Relaxed structures: amorphous Sn39Zn25Al24Zr12 oxide

A learned potential made each cell by melting and quenching, and DFT then relaxed it at 0 K.

A cell of the glass, with its volume free (Al10O63Sn15Zn10Zr4), relaxed in r2SCAN+rVV10:
102
Lattice="10.7105 0 0 0 10.7105 0 0 0 10.7105" pbc="T T T"
Zn 9.858 5.888 0.091
O 0.598 7.339 0.086
O 7.235 3.693 0.199
Zn 8.561 2.22 0.299
O 3.299 8.469 0.397
O 0.097 4.316 0.785
O 2.715 3.751 0.857
O 6.098 9.556 0.872
Sn 7.754 8.444 1.218
O 5.145 2.104 1.389
Zr 4.617 6.789 1.436
O 1.499 10.058 1.527
O 9.09 6.949 1.616
Sn 1.652 8.069 1.585
Sn 0.071 0.711 1.823
O 8.812 1.027 1.853
Sn 3.246 2.06 1.92
O 2.554 6.283 1.877
Zn 6.291 3.67 1.955
O 6.606 7.025 2.087
Sn 1.453 4.59 2.206
O 1.26 2.15 2.466
O 4.976 5.114 2.487
Zn 5.135 10.099 2.466
O 8.643 9.407 2.684
O 8.096 4.419 2.776
Al 8.021 6.166 2.774
O 4.31 8.371 3.023
O 0.61 7.55 3.19
O 3.716 0.64 3.339
Al 8.197 0.324 3.448
O 2.848 3.788 3.529
O 6.466 0.196 3.666
O 0.179 10.398 3.827
O 5.555 3.001 3.925
O 0.306 4.557 3.933
Sn 9.802 8.538 4.08
O 9.046 1.716 4.226
O 8.464 6.876 4.35
Zn 2.142 10.601 4.259
Sn 9.031 3.675 4.376
Zr 4.646 4.73 4.458
O 3.161 6.273 4.757
Zn 1.268 6.519 4.809
Zr 5.371 1.346 4.972
Sn 4.28 7.957 4.989
O 8.73 10.026 5.116
Sn 1.745 3.399 5.235
O 5.702 6.453 5.176
O 1.517 1.473 5.321
O 2.604 9.013 5.371
O 7.487 4.253 5.47
O 0.07 7.813 5.673
Zr 10.268 0.787 5.795
O 10.261 3.05 5.935
O 3.686 3.629 5.938
O 6.97 1.629 6.039
O 5.302 9.378 6.003
Sn 7.424 6.062 6.171
Zn 7.279 9.564 6.29
O 1.295 4.978 6.451
O 4.358 1.12 6.783
O 9.393 5.68 6.887
O 0.589 10.191 6.894
Al 9.873 7.359 7.048
O 8.021 7.819 6.989
Al 1.915 9.084 6.992
O 9.227 0.896 7.576
Al 4.811 10.327 7.598
Zn 4.205 2.88 7.69
Sn 10.248 4.044 7.687
O 3.929 6.695 7.658
O 1.388 7.563 7.903
O 6.635 10.441 7.92
Sn 7.437 1.691 7.971
O 6.467 5.592 7.966
Sn 2.335 5.653 8.054
O 3.24 9.59 8.059
O 0.711 2.48 8.33
O 8.51 3.478 8.514
O 5.938 2.995 8.614
O 9.729 8.011 8.627
O 2.998 3.919 8.84
Al 5.283 6.704 8.759
Zn 10.667 0.653 8.856
Al 7.974 7.736 8.957
O 6.193 8.183 9.012
O 0.602 5.096 9.076
Al 7.261 4.564 9.317
Al 0.539 8.237 9.346
O 4.849 0.07 9.53
O 1.03 9.885 9.571
O 8.207 6.105 9.732
Al 6.538 10.013 9.805
O 7.351 1.019 9.947
Sn 1.425 3.146 10.103
O 8.179 9.124 10.139
Sn 2.982 10.174 10.057
Zn 5.624 2.053 10.298
O 4.98 6.094 10.362
O 2.667 1.357 10.693
O 10.549 1.666 10.675

A cell of the glass, with its volume free (Al8O61Sn15Zn9Zr5), relaxed in r2SCAN+rVV10:
98
Lattice="10.6172 0 0 0 10.6172 0 0 0 10.6172" pbc="T T T"
O 1.517 0.573 0.03
O 3.893 9.284 0.049
Sn 8.58 4.432 0.257
O 10.293 5.834 0.406
Zr 5.777 8.418 0.44
Sn 5.757 1.784 0.525
O 6.567 10.577 0.467
Zn 2.025 2.449 0.817
Sn 3.847 5.588 0.888
O 7.17 3.127 1.001
Al 8.162 10.059 0.965
O 5.559 6.607 1.113
O 1.026 8.505 1.073
Sn 0.292 10.381 1.412
O 9.846 3.453 1.501
O 2.209 4.385 1.746
O 7.825 8.489 1.704
Zn 2.875 8.816 1.694
O 4.692 4.103 1.921
O 9.034 0.498 2.135
O 7.916 5.289 2.109
Sn 0.358 4.99 2.191
O 0.984 1.556 2.417
O 3.22 6.93 2.398
O 5.653 1.743 2.53
O 5.267 9.029 2.564
Sn 6.485 3.855 2.786
O 3.217 10.438 2.798
O 10.359 6.673 3.065
Zr 8.069 7.105 3.057
Zr 9.675 2.154 3.192
O 0.659 9.92 3.406
Zn 3.454 4 3.462
Sn 5.07 0.201 3.616
Al 1.993 0.71 3.679
O 0.119 3.84 3.832
O 3.13 2.142 3.929
O 7.827 2.834 3.864
Sn 4.366 7.727 3.884
O 6.286 6.989 4.044
Sn 0.466 8.095 4.374
O 5.499 4.215 4.476
O 9.05 8.272 4.457
O 6.875 10.557 4.65
O 2.451 8.226 4.65
O 9.485 1.455 5.13
O 7.904 5.577 5.215
O 4.499 9.412 5.204
O 2.671 4.372 5.299
Al 5.997 5.677 5.346
O 4.302 6.418 5.409
O 1.973 0.613 5.505
Sn 7.453 1.753 5.535
Zn 0.697 4.408 5.51
O 5.144 1.399 5.555
O 0.914 6.388 5.784
Sn 3.364 2.428 5.907
Zn 8.222 7.561 5.949
Zn 10.586 0.322 6.195
Al 2.729 6.077 6.182
O 0.429 9.027 6.239
Zr 2.648 9.434 6.481
Sn 5.916 10.049 6.54
Al 8.525 4.806 6.692
O 7.506 3.309 6.943
O 6.696 8.245 6.866
O 10.139 4.088 6.977
O 7.446 0.528 7.172
O 6.089 5.525 7.194
O 2.856 7.638 7.324
O 1.993 2.621 7.424
Zn 0.096 7.191 7.359
O 8.739 6.439 7.537
O 4.354 3.094 7.58
O 4.299 10.276 7.736
O 2.745 5.319 7.814
O 10.062 1.007 8.012
O 1.808 10.175 8.204
Sn 0.227 2.823 8.409
Sn 5.975 3.896 8.425
Sn 6.875 6.978 8.484
Al 2.998 3.765 8.62
Zn 8.178 1.535 8.666
Al 3.39 6.719 8.738
O 0.21 7.919 9.047
Zn 0.039 9.881 8.97
O 4.984 7.297 9.19
O 6.402 2.138 9.268
Zr 3.217 0.099 9.517
O 9.17 3.111 9.458
O 7.252 5.157 9.513
O 1.603 3.439 9.746
O 4.309 4.52 9.719
O 7.343 8.357 9.779
O 2.466 6.598 10.277
O 3.862 1.776 10.543
Al 0.753 7.2 10.509
O 9.541 10.151 10.511

A cell of the glass, with its volume free (Al10O63Sn15Zn10Zr4), relaxed in r2SCAN+rVV10:
102
Lattice="10.6978 0 0 0 10.6978 0 0 0 10.6978" pbc="T T T"
O 8.168 4.768 0.109
O 3.298 4.187 0.162
O 4.991 9.41 0.339
O 4.093 6.964 0.428
O 7.689 10.338 0.408
O 1.522 0.645 0.476
Sn 1.456 4.47 0.896
O 9.775 7.278 0.891
O 9.568 2.201 1.132
Sn 5.789 7.686 1.278
O 9.999 9.847 1.274
O 4.425 1.82 1.425
Zr 5.791 0.24 1.539
O 1.797 8.541 1.518
O 10.378 4.886 1.808
Al 2.986 7.303 1.751
Sn 8.573 5.82 1.879
Sn 8.811 0.599 2.014
O 6.571 6.083 2.129
Zn 1.561 0.964 2.307
O 2.158 5.853 2.287
O 6.647 9.076 2.427
O 7.092 1.536 2.533
O 1.099 2.982 2.461
Al 9.975 3.27 2.553
Sn 0.026 8.484 2.592
O 4.362 7.466 2.858
O 8.348 4.085 2.984
O 4.501 4.12 3.106
O 8.978 7.417 3.235
O 4.927 0.124 3.495
Sn 4.422 2.173 3.462
O 0.552 10.317 3.566
O 9.371 1.911 3.729
O 8.631 10.18 3.762
O 2.674 1.331 3.855
Al 7.626 2.731 3.957
Zr 4.961 5.778 4.004
Al 1.664 6.029 3.958
Sn 7.529 8.522 4.148
O 0.794 7.514 4.168
Zn 1.599 2.869 4.503
O 5.983 2.349 4.738
O 6.692 6.749 4.706
O 1.045 4.692 4.843
O 3.172 6.198 4.96
Sn 9.863 0.342 5.149
Zn 1.877 10.465 5.108
Al 4.712 10.312 5.226
O 8.124 3.509 5.529
O 6.183 9.378 5.545
O 3.303 9.327 5.641
O 0.707 1.558 5.669
O 3.211 3.313 5.805
O 5.623 4.73 5.831
Zn 10.465 7.647 5.939
O 8.615 8.529 5.875
Sn 7.504 5.489 6.052
O 9.475 5.888 6.186
O 0.256 9.662 6.275
O 4.364 0.906 6.414
Sn 2.334 5.062 6.478
O 8.644 0.888 6.67
Sn 5.006 2.852 6.668
Al 8.223 2.624 7.029
Zn 2.919 8.324 7.213
Sn 7.184 8.816 7.223
Zn 0.638 2.487 7.365
O 1.401 7.069 7.369
O 0.856 4.4 7.575
Al 9.83 4.891 7.646
O 6.923 6.909 7.616
O 6.701 2.175 7.82
O 7.837 4.581 7.836
O 3.75 4.958 7.807
Zn 3.127 0.816 8.01
O 9.571 3.089 8.094
Zn 10.536 10.225 8.094
O 1.207 1.03 8.484
O 4.288 7.595 8.535
O 6.027 9.924 8.48
O 4.151 2.389 8.642
O 8.553 9.435 8.614
O 9.712 6.163 8.906
Al 0.582 6.971 9.016
O 3.06 9.806 8.957
Zr 7.539 0.671 9.135
Sn 7.376 5.837 9.318
Al 4.643 9.143 9.311
Sn 3.712 5.866 9.511
O 0.24 8.697 9.482
O 9.533 0.91 9.571
O 5.601 4.919 9.797
Al 0.488 1.509 10.083
O 1.709 6.136 10.108
O 0.619 3.274 10.216
Zn 9.358 3.425 10.184
Zr 4.88 3.01 10.344
O 7.222 7.563 10.43
O 6.318 1.546 10.48
Sn 9.019 8.768 10.498
Zn 1.797 9.572 10.502

A cell of the glass, with its volume free (Al8O59Sn14Zn9Zr5), relaxed in r2SCAN+rVV10:
95
Lattice="10.5933 0 0 0 10.5933 0 0 0 10.5933" pbc="T T T"
O 6.791 9.039 0.117
O 1.612 0.633 0.199
Al 2.567 6.737 0.225
O 6.706 5.903 0.346
O 0.061 8.499 0.359
Zr 10.172 4.376 0.506
O 4.336 0.074 0.61
O 9.424 0.514 0.744
Sn 5.043 4.597 0.748
Zn 6.993 2.183 0.873
O 3.237 3.464 0.854
O 1.399 5.577 0.912
O 2.619 8.21 1.119
Sn 6.462 7.422 1.526
O 8.413 7.927 1.634
Sn 8.165 9.899 1.652
Al 1.022 8.551 1.829
Zn 0.42 1.23 1.95
O 5.823 3.229 1.991
O 4.699 6.121 2.034
O 6.613 0.506 2.092
O 9.166 4.908 2.219
Al 4.924 10.373 2.22
O 0.642 3.354 2.301
Sn 2.267 4.54 2.427
O 5.166 8.666 2.454
O 1.142 10.095 2.724
Zn 9.324 6.757 2.849
O 0.608 7.342 3.007
O 9.475 1.772 3.254
Zn 4.736 2.251 3.326
O 3.824 0.439 3.43
O 6.836 7.029 3.536
O 3.166 3.387 3.684
Sn 9.662 3.691 3.746
O 2.701 6.026 3.741
O 8.658 9.718 3.654
Zr 4.635 7.169 3.901
Al 9.33 0.553 4.543
Sn 2.142 10.145 4.519
O 9.422 6.957 4.825
O 3.379 8.448 4.818
Zr 1.096 6.775 4.946
O 8.175 4.181 4.995
O 0.217 4.762 5.008
Sn 7.789 8.256 4.969
O 5.142 2.66 5.183
O 5.081 5.575 5.165
O 0.381 0.478 5.252
O 5.809 8.609 5.328
Zn 6.971 2.784 5.543
Sn 3.716 4.043 5.509
O 8.085 1.211 5.554
O 1.102 8.628 5.595
O 3.161 0.005 6.297
O 2.404 2.727 6.26
O 2.408 5.54 6.343
O 7.484 6.859 6.416
O 8.523 9.492 6.399
Zr 9.084 5.473 6.47
Zn 10.44 9.592 6.625
Zr 4.497 9.077 6.777
Sn 5.939 5.807 6.971
Al 7.68 0.414 7.107
Zn 0.934 3.588 7.091
Al 2.759 1.373 7.287
O 10.41 6.736 7.334
O 6.837 2.252 7.475
O 9.746 3.823 7.477
O 4.622 4.321 7.495
O 4.525 7.108 7.563
O 6.146 10.129 7.641
O 7.518 5.062 7.995
Sn 3.097 5.676 8.238
O 1.323 1.364 8.305
O 8.897 0.827 8.411
Zn 8.539 2.734 8.463
O 0.126 9.364 8.51
O 3.88 1.899 8.627
Al 5.553 2.623 8.621
O 1.931 4.145 8.818
O 3.905 9.461 8.817
O 1.89 7.047 9.198
Sn 10.512 7.484 9.21
Sn 10.49 0.477 9.561
O 5.927 3.967 9.688
Sn 5.57 10.242 9.656
O 6.315 1.445 9.822
Al 7.593 4.981 9.754
Sn 2.259 2.468 9.919
O 9.376 5.893 9.923
O 3.935 5.878 10.119
O 0.237 2.644 10.331
O 8.373 3.504 10.411
Zn 2.807 9.707 10.459

A cell of the glass, with its volume free (Al10O64Sn15Zn9Zr5), relaxed in r2SCAN+rVV10:
103
Lattice="10.6564 0 0 0 10.6564 0 0 0 10.6564" pbc="T T T"
O 5.396 4.448 0.333
O 8.533 5.106 0.282
O 4.551 8.667 0.343
O 4.964 1.117 0.378
O 2.593 3.794 0.424
Sn 9.647 6.816 0.457
O 6.676 9.837 0.733
Sn 2.649 8.119 0.792
O 10.419 1.425 0.926
Zr 9.19 3.132 0.922
Zn 4.531 2.918 1.044
Sn 1.499 0.443 1.128
Al 4.836 10.181 1.226
O 6.612 7.237 1.367
O 0.798 7.592 1.436
O 7.853 1.601 1.47
O 9.082 9.071 1.739
Al 1.698 3.487 1.934
O 3.495 6.602 1.917
O 0.069 4.169 2.022
O 3.138 9.9 1.998
Zn 9.268 0.455 2.296
Al 5.25 6.61 2.268
O 2.14 1.775 2.489
O 9.394 6.752 2.479
Zr 7.228 8.812 2.596
O 8.154 3.886 2.75
Al 10.47 8.412 2.679
O 0.587 10.132 2.697
O 5.228 2.55 2.926
O 5.536 10.102 2.883
O 2.832 3.932 3.196
O 5.067 5.297 3.413
O 10.189 1.912 3.636
Zr 9.571 5.092 3.594
O 5.462 7.75 3.659
O 8.102 10.515 3.805
Zn 6.363 0.938 3.909
Sn 6.424 3.914 3.934
Sn 2.968 5.753 3.919
Al 3.75 2.561 4.07
Sn 1.136 0.776 4.21
O 0.844 5.671 4.291
Zr 4.07 9.345 4.261
O 2.851 7.648 4.442
O 7.832 8.029 4.44
O 10.511 8.376 4.436
O 4.395 0.835 4.677
O 7.48 5.393 4.814
O 7.263 2.358 5.04
O 2.301 2.135 5.202
O 2.268 10.061 5.176
Sn 9.23 2.073 5.391
O 4.798 3.423 5.357
O 9.927 3.979 5.358
Sn 9.004 9.344 5.38
Sn 6.433 7.03 5.502
Zn 1.146 7.413 5.536
O 10.344 0.337 5.647
O 2.598 4.933 5.808
O 5.298 9.108 5.893
Al 0.822 4.634 6.041
O 4.798 6.372 6.464
O 7.814 10.427 6.514
Sn 3.623 1.172 6.577
Zn 1.094 9.635 6.861
Sn 4.161 4.494 7.021
O 0.337 6.11 6.976
Zn 6.728 2.473 7.091
O 7.524 7.495 7.11
O 9.952 8.658 7.084
O 5.501 0.996 7.263
O 2.146 7.858 7.309
Al 6.268 10.058 7.315
O 8.745 2.258 7.369
Zn 4.037 8.098 7.386
O 0.62 3.494 7.47
O 3.325 2.726 7.816
O 2.901 10.421 7.751
Sn 9.262 6.912 7.923
O 5.895 3.99 7.957
Zn 9.112 0.101 8.094
O 8.576 4.983 8.23
O 0.292 0.23 8.283
Al 9.645 3.54 8.266
O 5.377 8.985 8.415
O 2.72 5.051 8.512
Al 1.647 6.588 8.48
O 7.391 10.494 8.97
Al 1.8 0.049 9.056
Sn 1.817 3.265 9.188
O 5.793 6.408 9.403
O 0.095 6.637 9.414
Sn 6.913 4.749 9.594
O 8.44 7.7 9.749
O 10.488 3.421 9.836
O 2.751 7.013 9.846
O 7.716 2.829 9.866
Zr 6.405 8.239 9.942
O 2.164 1.437 10.049
Zn 3.977 5.562 10.234
O 1.644 9.607 10.424
Sn 6.916 1.026 10.486

A cell of the glass, with its volume free (Al8O62Sn15Zn10Zr5), relaxed in r2SCAN+rVV10:
100
Lattice="10.6021 0 0 0 10.6021 0 0 0 10.6021" pbc="T T T"
Al 1.363 2.895 0.005
O 5.283 6.869 0.023
O 0.862 6.894 0.247
O 8.335 0.802 0.307
O 5.947 1.927 0.269
O 9.585 9.061 0.255
Zn 8.743 3.744 0.422
O 6.451 9.563 0.39
O 6.926 4.664 0.671
O 9.114 5.924 0.694
O 2.958 2.791 0.774
O 0.051 3.652 0.938
Sn 7.057 6.645 0.922
Al 8.105 9.647 1.012
O 3.58 0.314 1.073
O 2.341 5.239 1.275
Zn 4.645 9.317 1.303
Al 4.442 1.856 1.364
O 3.167 7.773 1.619
Zr 1.197 8.54 1.643
Al 7.151 1.419 1.658
Sn 0.333 5.452 1.775
O 4.894 3.589 1.985
O 7.871 8.099 2.075
O 7.985 2.882 2.227
Al 3.179 3.989 2.235
O 0.484 10.219 2.298
O 7.992 0.018 2.621
O 5.614 1.163 2.605
O 5.831 6.153 2.606
O 10.579 7.21 2.726
Sn 6.594 4.284 2.772
O 5.133 8.874 3.145
O 8.627 5.338 3.243
O 2.716 2.737 3.419
Sn 4.112 7.091 3.48
Sn 9.836 0.162 3.699
O 3.398 5.211 3.656
Sn 7.037 9.053 3.775
O 0.571 4.715 3.879
Al 9.096 7.068 3.851
O 2.327 7.979 3.982
Zn 4.924 0.526 4.2
O 10.187 2.066 4.153
O 9.13 8.921 4.195
Sn 9.318 3.84 4.376
O 7.35 7.194 4.517
O 7.089 3.597 4.632
Sn 2.493 3.874 4.98
Zn 1.195 6.707 5.031
O 0.647 10.434 5.147
Zn 2.385 9.524 5.207
O 6.422 10.199 5.246
O 4.783 6.989 5.415
O 3.641 0.295 5.466
O 9.909 6.931 5.45
O 8.981 0.271 5.823
O 4.264 3.628 6.192
Sn 0.083 1.574 6.261
O 9.603 3.398 6.333
O 2.163 5.428 6.314
Zr 9.967 8.891 6.285
Sn 6.648 7.062 6.368
O 1.804 2.649 6.452
Sn 6.241 3.483 6.482
O 1.387 8.265 6.481
Al 7.417 10.493 6.766
O 6.965 1.703 6.946
O 7.226 5.201 6.913
Zn 3.572 6.811 6.943
O 7.899 8.605 6.854
Zn 4.275 0.089 7.211
O 0.305 0.292 7.743
O 5.335 7.328 7.843
Zn 8.828 4.375 7.879
Zn 1.134 5.326 8.013
O 2.747 9.829 8
Zr 3.366 3.294 8.127
O 5.954 10.251 8.085
Al 1.58 8.563 8.263
O 5.645 3.244 8.446
O 9.964 5.762 8.446
O 10.342 8.521 8.395
O 8.35 0.129 8.462
O 2.354 6.962 8.568
O 3.711 1.501 8.786
O 1.547 3.668 9.01
Zr 7.034 1.582 9.124
O 8.384 3.068 9.232
Sn 5.884 8.577 9.295
O 3.849 4.88 9.43
Sn 10.061 0.005 9.545
O 7.638 7.451 9.687
Sn 9.677 7.198 9.782
Sn 2.797 0.051 9.858
O 4.022 8.887 9.989
O 0.964 1.201 10.243
Zn 5.459 4.156 10.196
O 1.419 9.227 10.177
Zr 3.232 6.606 10.419
